Relaxed structures: PbTiO3/CaSnO3 on LSAT(001)

Each layer is strained to the substrate's lattice, and an alloy is one ordered cell. In a superlattice, the layers' middles were held while the interfaces relaxed.

Bulk CaSnO3, strained in its (001) plane, started from a⁻a⁻c⁻ tilts (CaSnO3), relaxed in r2SCAN:
{"group": "C2/c", "cell": {"a": 9.765, "b": 5.463, "c": 5.463, "beta": 123.53}, "sites": [["Ca", "4e", 0, 0.2572, 0.75], ["O", "4e", 0, 0.3229, 0.25], ["O", "8f", 0.215, 0.0644, 0.1508], ["Sn", "4d", 0.25, 0.25, 0.5]]}

A superlattice of the two layers (11 Ca, 72 O, 13 Pb, 11 Sn and 13 Ti atoms), relaxed in r2SCAN:
120
Lattice="5.463 0 0 0 5.463 0 0 -0.0032 48.171" pbc="T T T"
Ti 2.682 2.694 0.137
Sn 0.016 5.427 0.059
O 3.842 1.18 0.367
O 4.295 3.833 0.373
Ca 5.414 2.488 1.97
O 2.276 2.855 2.011
Ca 2.783 5.209 1.967
O 0.495 0.152 2.059
O 3.774 1.051 3.602
O 4.405 3.787 3.592
Sn 2.743 2.725 4.047
Sn 5.448 5.461 4.046
O 1.065 1.654 4.463
O 1.661 4.377 4.456
Ca 2.659 0.264 6.034
O 3.279 2.544 6.045
Ca 0.071 2.998 6.04
O 4.916 5.275 6.043
O 1.062 1.66 7.615
O 1.669 4.392 7.615
Sn 0 0 8.047
Sn 2.732 2.732 8.047
O 3.794 1.071 8.479
O 4.401 3.803 8.479
O 0.539 0.181 10.059
Ca 5.398 2.463 10.059
O 2.193 2.913 10.059
Ca 2.796 5.195 10.059
O 3.794 1.071 11.639
O 4.401 3.803 11.639
Sn 0 0 12.071
Sn 2.732 2.732 12.071
O 1.062 1.66 12.503
O 1.669 4.392 12.503
Ca 2.667 0.268 14.083
O 3.27 2.55 14.083
Ca 0.065 3 14.083
O 4.924 5.282 14.083
O 1.063 1.657 15.643
O 1.664 4.393 15.669
Sn 5.455 0.008 16.09
Sn 2.729 2.729 16.088
O 3.783 1.068 16.522
O 4.396 3.806 16.531
O 0.513 0.206 18.095
Ca 5.387 2.49 18.13
O 2.197 2.884 18.089
Ca 2.778 5.189 18.113
O 3.786 1.082 19.72
O 4.369 3.825 19.732
Sn 0.005 0.011 20.101
Sn 2.694 2.719 20.104
O 1.7 4.443 20.347
O 0.969 1.748 20.528
Pb 2.713 0.099 22.216
O 3.099 2.735 22.174
O 5.206 5.308 22.186
Ca 0.011 2.907 22.322
O 1.226 1.483 23.937
O 1.456 4.149 24
Ti 5.453 0.093 24.127
Ti 2.777 2.817 24.118
O 3.985 1.229 24.265
O 4.236 3.944 24.284
O 2.611 2.656 26.144
O 0.142 5.419 26.14
Pb 2.745 0.13 26.182
Pb 0.031 2.862 26.162
Ti 0.026 0.07 28.141
O 4.194 1.411 28.097
Ti 2.729 2.8 28.137
O 4.014 4.148 28.088
O 1.506 1.198 28.2
O 1.245 3.931 28.191
O 2.767 2.692 30.148
O 5.434 5.419 30.148
Pb 2.753 0.075 30.158
Pb 5.46 2.808 30.158
Ti 0 -0.001 32.146
O 3.958 1.225 32.148
O 1.227 1.504 32.144
Ti 2.732 2.73 32.146
O 4.236 3.957 32.148
O 1.505 4.235 32.144
O 0.003 -0.001 34.149
Pb 2.731 -0.001 34.149
Pb 0 2.73 34.149
O 2.728 2.73 34.149
Ti 0 -0.002 36.152
O 1.505 1.225 36.154
O 4.236 1.503 36.15
Ti 2.732 2.73 36.152
O 1.227 3.956 36.154
O 3.958 4.235 36.15
Pb 2.732 -0.002 38.155
O 5.46 -0.002 38.155
Pb 0 2.73 38.155
O 2.735 2.73 38.155
O 1.206 1.553 40.132
O 1.516 4.289 40.126
Ti 0.012 5.41 40.135
O 3.974 1.276 40.185
Ti 2.725 2.675 40.185
O 4.22 4.015 40.182
Pb 0.02 2.612 42.148
O 2.651 2.808 42.138
Pb 2.726 5.331 42.147
O 0.075 0.06 42.162
O 4.161 1.476 44.073
O 4.032 4.205 44.083
Ti 5.452 5.406 44.121
O 1.376 1.403 44.231
Ti 2.75 2.671 44.227
O 1.347 4.132 44.24
Pb 5.459 2.643 46.108
Pb 2.726 5.37 46.108
O 5.279 0.077 46.164
O 2.9 2.768 46.169
O 1.124 1.675 48.05
O 1.704 4.347 48.044
